Relaxed surfaces of Ca4ScAlGa2O10 (P21/c)

Miller indices refer to the conventional cell with roughly a = 14.5 Å, b = 5.5 Å, c = 5.4 Å, beta = 89.5°. A slab's termination, or an adsorbate's site, needn't be the most stable one. Unless it was free, the lattice is the bulk crystal's, which may come from another functional.

A (010) slab (4 Al, 16 Ca, 8 Ga, 40 O and 4 Sc atoms), relaxed in PBEsol:
72
Lattice="5.4392 0 0 -0.0922 14.4741 0 0 0 26.182" pbc="T T F"
O 3.575 14.297 7.799
O 3.732 7.384 8.061
O 3.224 10.781 8.193
O 5.284 2.141 8.428
O 0.177 5.427 8.595
Ca 2.873 1.621 8.704
Ga 4.921 10.74 8.657
Sc 5.312 0.097 8.762
Ca 2.542 5.773 8.86
Ca 2.511 12.735 8.9
Al 5.111 7.136 9.143
Ca 2.493 8.903 9.054
O 0.212 12.343 9.081
Ga 0.259 3.715 9.224
O 0.164 9.157 9.216
O 2.16 3.616 9.582
O 1.613 0.181 9.93
O 1.332 7.145 10.257
O 4.38 0.295 10.497
O 4.099 6.912 10.623
O 4.845 3.665 10.936
O 2.947 12.332 11.182
Ga 2.982 3.669 11.281
O 2.893 9.199 11.35
Ca 5.293 12.845 11.404
Ca 5.332 8.745 11.598
Al 2.673 7.262 11.737
Sc 2.649 14.439 11.653
Ca 0.201 1.668 11.815
Ca 0.115 5.653 11.888
O 2.536 2.104 12.122
O 2.476 5.248 12.069
Ga 2.476 10.82 12.089
O 0.585 10.85 12.38
O 1.007 14.191 12.804
O 1.262 7.454 12.975
O 3.981 7.454 13.207
O 3.726 14.191 13.378
O 3.304 10.85 13.802
O 5.256 2.104 14.06
O 5.196 5.248 14.113
Ga 5.196 10.82 14.093
Ca 2.834 5.653 14.294
Ca 2.921 1.668 14.367
Al -0.047 7.262 14.445
Sc -0.07 14.439 14.529
Ca 2.613 8.745 14.584
O 0.173 9.199 14.832
Ca 2.573 12.845 14.778
Ga 0.262 3.669 14.901
O 0.228 12.332 15
O 2.125 3.665 15.246
O 1.38 6.912 15.559
O 1.66 0.295 15.685
O 4.052 7.145 15.925
O 4.332 0.181 16.252
O 4.88 3.616 16.6
Ga 2.979 3.715 16.958
Al 2.391 7.136 17.039
O 2.884 9.157 16.966
Ca 5.212 8.903 17.128
O 2.932 12.343 17.101
Ca 5.261 5.773 17.322
Ca 5.231 12.735 17.282
Sc 2.593 0.097 17.42
Ca 0.153 1.621 17.478
Ga 2.201 10.74 17.525
O 2.897 5.427 17.587
O 2.564 2.141 17.754
O 0.505 10.781 17.989
O 1.012 7.384 18.122
O 0.855 14.297 18.383

A (010) slab (4 Al, 16 Ca, 8 Ga, 40 O and 4 Sc atoms), relaxed in PBEsol with the first 31 atoms held:
72
Lattice="5.4392 0 0 -0.0922 14.4741 0 0 0 25.9531" pbc="T T F"
O 4.825 3.678 10.994
Ga 2.955 3.702 11.347
O 2.784 9.165 11.336
O 2.839 12.33 11.259
Ca 5.318 8.736 11.573
Ca 5.149 12.799 11.603
Sc 2.72 0 11.723
Al 2.674 7.237 11.723
Ca 0.198 1.675 11.842
Ca 0.029 5.738 11.873
O 2.563 5.309 12.11
Ga 2.392 10.772 12.098
O 2.508 2.144 12.187
O 0.522 10.796 12.452
O 0.99 14.178 12.847
O 1.308 7.432 13.107
O 4.028 7.432 13.137
O 3.709 14.178 13.397
O 3.242 10.796 13.792
O 5.228 2.144 14.057
O 5.282 5.309 14.134
Ga 5.111 10.772 14.146
Ca 2.917 1.675 14.402
Ca 2.748 5.738 14.371
Sc 0 0 14.521
Al -0.046 7.237 14.521
Ca 2.43 12.799 14.641
Ca 2.599 8.736 14.671
Ga 0.236 3.702 14.897
O 0.065 9.165 14.908
O 0.119 12.33 14.985
O 1.327 7.317 7.9
O 3.403 14.443 7.943
O 4.081 7.715 8.179
O 3.208 10.93 8.208
O 0.133 2.101 8.436
Ca 2.474 1.725 8.618
O 5.081 5.238 8.622
Ca 2.835 5.865 8.629
Ga 4.851 10.931 8.804
Sc 5.158 0.142 8.893
Ca 2.381 8.993 8.907
Al 0.005 6.993 9.034
Ca 2.362 12.804 8.97
O 0.079 12.593 9.179
Ga 0.232 3.7 9.283
O 2.127 3.776 9.655
O 0.358 9.724 9.65
O 1.563 0.305 10.095
O 1.267 7.048 10.467
O 4.082 6.972 10.536
O 4.373 0.293 10.69
O 2.078 3.735 15.351
O 1.65 0.276 15.714
O 1.332 7.081 15.944
O 4.129 7.005 15.992
O 4.346 0.231 16.323
O 4.803 3.689 16.653
Ga 2.924 3.712 17.048
Al 2.725 7.119 17.098
Ca 5.237 8.919 17.103
O 2.947 12.319 17.106
O 2.896 9.009 17.248
Ca 5.245 12.738 17.244
Ca 0.178 5.617 17.271
Sc 2.598 0.071 17.413
Ca 0.163 1.604 17.521
Ga 2.262 10.739 17.623
O 2.518 5.438 17.748
O 2.519 2.141 17.833
O 0.531 10.716 17.999
O 0.861 14.265 18.406

A (001) slab (4 Al, 16 Ca, 8 Ga, 40 O and 4 Sc atoms), relaxed in PBEsol:
72
Lattice="5.5965 0 0 0 14.4744 0 0 0 25.9066" pbc="T T F"
O 1.838 14.359 7.746
O 4.068 7.074 7.934
O 2.118 10.783 8.649
Sc 0.175 14.252 8.705
Ca 2.601 1.611 8.805
O 5.166 12.34 8.806
Ca 3.022 8.867 8.942
Ca 2.954 12.75 8.908
O 0.407 2.157 8.951
Ga 5.298 3.767 9.003
O 0.434 5.361 9.033
Ca 2.712 5.786 9.032
Al 5.362 7.246 9.136
O 5.212 9.143 9.244
Ga 0.427 10.781 9.245
O 3.518 3.682 9.452
O 4.035 0.293 9.862
O 1.462 7.423 10.065
O 1.171 14.216 10.396
O 4.222 6.972 10.541
O 0.654 10.881 11.224
Ca 0.086 1.573 11.336
Ga 3.158 3.68 11.379
O 3.27 12.378 11.418
Sc 2.836 14.435 11.528
Al 2.746 7.259 11.636
Ca 5.388 8.831 11.644
O 2.314 2.101 11.662
O 2.391 5.291 11.706
Ca 0.137 5.727 11.748
O 3.107 9.181 11.652
Ca 5.471 12.875 11.788
Ga 2.391 10.852 11.868
O 4.895 3.613 12.094
O 4.414 0.321 12.745
O 1.279 7.442 12.804
O 4.077 7.084 13.103
O 1.616 14.205 13.162
O 2.097 10.913 13.812
Ga 5.189 3.674 14.039
Ca 2.673 1.652 14.118
Ca 2.935 8.799 14.158
O 5.189 9.235 14.2
O 5.112 12.425 14.245
O 0.309 5.345 14.255
Ca 2.59 5.696 14.262
Al 5.544 7.267 14.271
Sc 0.038 0.091 14.379
O 0.472 2.148 14.489
Ga 0.36 10.847 14.528
Ca 2.884 12.953 14.571
O 3.452 3.646 14.683
O 1.424 7.555 15.366
O 3.969 0.31 15.51
O 4.26 7.103 15.841
O 1.237 14.234 16.044
O 0.72 10.845 16.455
Ga 3.226 3.746 16.661
O 2.413 5.383 16.663
Al 2.564 7.28 16.771
Ca 5.51 8.741 16.874
O 3.233 9.165 16.873
Ga 2.5 10.759 16.903
Ca 0.156 1.777 16.999
Ca 0.224 5.659 16.965
O 3.205 12.37 16.956
O 2.368 2.186 17.101
Ca 5.399 12.916 17.102
Sc 2.973 0.275 17.202
O 4.916 3.743 17.258
O 1.269 7.452 17.972
O 4.637 0.168 18.161

A (011) slab (6 Al, 24 Ca, 12 Ga, 60 O and 6 Sc atoms), relaxed in PBEsol with the first 45 atoms held:
108
Lattice="7.8042 0 0 -0.0643 14.4743 0 0 0 26.6402" pbc="T T F"
Ca 2.059 1.683 11.329
Ca 1.919 5.747 11.41
Ca 6.132 1.684 11.496
O 4.958 3.687 11.478
Ca 5.717 8.745 11.504
O 4.349 0.305 11.553
Ca 6.036 5.747 11.62
O 3.94 7.051 11.57
O 0.009 7.441 11.554
O 6.796 10.805 11.646
Ca 5.621 12.808 11.628
O 7.404 14.187 11.571
Ca 2.03 8.746 11.713
Ca 1.891 12.809 11.795
O 2.101 3.691 12.494
O 3.763 12.346 13.047
O 2.058 0.312 13.12
Ga 3.908 3.718 13.065
O 3.781 9.181 13.154
O 7.435 2.161 13.33
O 7.529 5.326 13.331
Ga 7.418 10.79 13.436
Sc 0.111 0.018 13.512
Sc 4.013 0.018 13.512
O 2.023 7.06 13.498
Al 0.079 7.255 13.512
Al 3.981 7.255 13.512
O 5.94 7.45 13.526
Ga 0.545 3.72 13.588
O 0.434 9.184 13.693
O 0.527 12.349 13.694
O 4.181 5.329 13.87
O 5.904 14.198 13.905
O 4.199 2.164 13.977
Ga 4.054 10.792 13.96
O 5.861 10.819 14.53
Ca 6.072 1.701 15.23
Ca 5.932 5.764 15.311
Ca 2.341 1.702 15.396
O 1.167 3.705 15.378
Ca 1.926 8.762 15.404
O 0.558 0.323 15.454
O 0.15 7.069 15.47
O 4.022 7.458 15.455
O 3.614 14.205 15.471
Ca 5.852 1.089 7.34
O 3.663 0.176 7.475
O 0.198 0.275 7.485
O 0.916 3.71 7.559
Ca 1.786 13.016 7.732
O -0.028 7.112 7.752
O 3.946 7.416 7.756
Ca 1.902 1.695 7.861
Ca 5.82 5.85 7.886
Ca 1.804 8.778 7.893
O 2.519 10.845 7.86
Ca 1.78 5.642 8.02
Ca 5.617 8.938 8.165
O 5.82 3.633 8.457
Ga 7.645 3.614 9.058
O 7.677 12.334 9.096
O 7.576 9.214 9.279
O 5.866 0.583 9.36
O 3.607 5.323 9.412
O 3.328 2.208 9.51
Ga 3.276 10.895 9.543
Sc 7.658 14.353 9.513
Sc 3.909 14.46 9.519
Ga 4.36 3.653 9.68
Al 3.855 7.221 9.673
O 5.827 7.168 9.686
Al 7.771 7.304 9.669
O 1.94 7.417 9.69
O 4.142 9.247 9.823
O 1.886 14.259 9.785
O 0.098 5.32 9.869
O 4.155 12.424 9.914
O 0.231 2.153 10.057
Ga 0.074 10.849 10.081
O 1.817 10.78 10.774
Ca 1.886 12.733 15.417
O 2.999 10.796 15.547
Ca 2.204 5.792 15.649
Ca 6.042 8.811 15.729
Ca 6.005 12.755 15.737
O 6.154 3.698 16.317
Ga 0.121 3.824 16.987
O 0.052 9.246 17.049
O 0.128 12.432 16.984
O 6.048 0.26 17.133
Ga 4.586 3.861 17.228
O 3.852 5.442 17.317
O 6.065 7.062 17.282
Al 0.178 7.164 17.269
Al 4.075 7.397 17.264
O 2.129 7.475 17.299
Sc 0.227 0.106 17.38
O 3.747 2.294 17.379
O 4.511 12.344 17.435
Sc 4.038 14.237 17.418
O 4.501 9.153 17.514
Ga 3.637 10.722 17.457
O 0.544 5.401 17.676
Ga 0.646 10.803 17.671
O 0.442 2.202 17.788
O 2.198 0.121 18.138
O 2.177 10.971 18.53
Ca 2.218 2.095 18.906

A (20-1) slab (6 Al, 24 Ca, 12 Ga, 60 O and 6 Sc atoms), relaxed in PBEsol:
108
Lattice="5.5965 0 0 0 18.1619 0 0 0 27.9384" pbc="T T F"
O 1.692 0.301 7.413
Ca 2.728 16.547 7.449
O 4.468 10.8 7.723
O 4.872 16.326 7.71
Ca 0.212 12.52 7.795
O 0.569 7.801 7.978
O 1.762 14.638 8.128
Sc 2.756 1.355 8.623
Ga 5.348 6.436 8.607
Ca 5.509 0.133 8.82
O 4.491 2.257 8.88
Al 3.249 10.729 8.949
Ga 0.22 15.329 8.865
O 1.754 11.681 9.024
O 3.615 6.493 9.193
Ca 0.334 9.551 9.2
O 0.42 5 9.47
O 5.094 13.779 9.639
O 3.275 17.806 9.583
Ca 2.601 4.564 9.656
O 1.694 2.329 9.872
O 2.526 9.349 9.878
Ca 2.795 13.687 9.888
O 4.276 11.339 10.254
O 0.63 16.551 10.276
Sc 5.501 3.119 10.446
Ga 3.198 7.766 10.479
Ga 2.33 17.008 10.908
O 4.928 8.289 11.129
Al 5.407 12.43 11.066
O 3.959 4.129 11.36
Ca 0.071 6.095 11.662
O 1.354 13.286 11.662
O 3.055 15.507 11.689
O 5.054 1.563 11.826
O 2.31 6.802 11.778
Ca 2.6 11.175 11.849
Ca 2.833 2.12 11.903
O 1.171 4.029 11.975
Ca 5.334 15.321 12.031
O 4.121 13.125 12.139
O 0.392 10.982 12.218
O 2.015 0.01 12.355
Ga 5.203 9.369 12.643
Sc 2.761 4.97 12.853
Al 2.698 14.033 12.939
Ga 0.313 0.501 13.002
O 3.531 9.865 13.435
O 4.456 5.835 13.561
O 5.162 17.142 13.728
O 1.244 14.895 13.793
Ca 5.433 3.672 13.858
Ca 0.087 12.788 13.926
O 3.21 3.119 13.975
O 0.412 8.38 13.963
Ca 2.886 16.873 14.013
Ca 2.635 7.827 14.081
O 4.042 14.767 14.145
O 2.363 12.519 14.21
O 1.657 5.664 14.378
O 0.733 1.634 14.503
Ga 3.111 10.998 14.937
Al 5.496 15.629 15
Sc 5.559 6.529 15.086
Ga 2.405 2.13 15.295
O 4.813 11.49 15.584
O 3.19 0.517 15.721
O 1.323 16.536 15.799
Ca 2.535 14.34 15.908
O 3.97 7.47 15.963
Ca 0.035 9.38 16.035
Ca 5.398 0.324 16.089
O 2.256 9.937 16.113
O 5.109 4.698 16.161
O 0.256 14.154 16.249
Ca 2.87 5.405 16.277
O 4.152 16.375 16.276
O 1.16 7.371 16.578
O 2.13 3.21 16.809
Al 2.608 17.231 16.872
Ga 5.129 12.653 17.03
Ga 0.399 3.734 17.459
Sc 2.703 8.38 17.493
O 1.477 0.16 17.685
O 3.429 13.11 17.662
O 5.325 2.15 18.06
O 4.493 9.17 18.067
Ca 5.594 15.974 18.05
Ca 5.399 6.935 18.282
O 2.296 15.883 18.3
O 0.477 11.855 18.356
O 3.218 6.5 18.468
Ca 3.133 1.948 18.738
O 0.817 5.006 18.745
O 4.553 17.98 18.914
Al 0.451 0.77 18.989
O 1.693 9.242 19.058
Ca 2.71 11.366 19.118
Ga 3.018 14.332 19.074
Ga 2.549 5.064 19.332
Sc 5.554 10.144 19.315
O 4.56 15.023 19.811
O 3.367 3.699 19.96
Ca 3.01 17.141 20.143
O 1.67 0.699 20.216
O 2.073 13.335 20.229
O 4.49 11.198 20.525
Ca 5.526 13.114 20.489
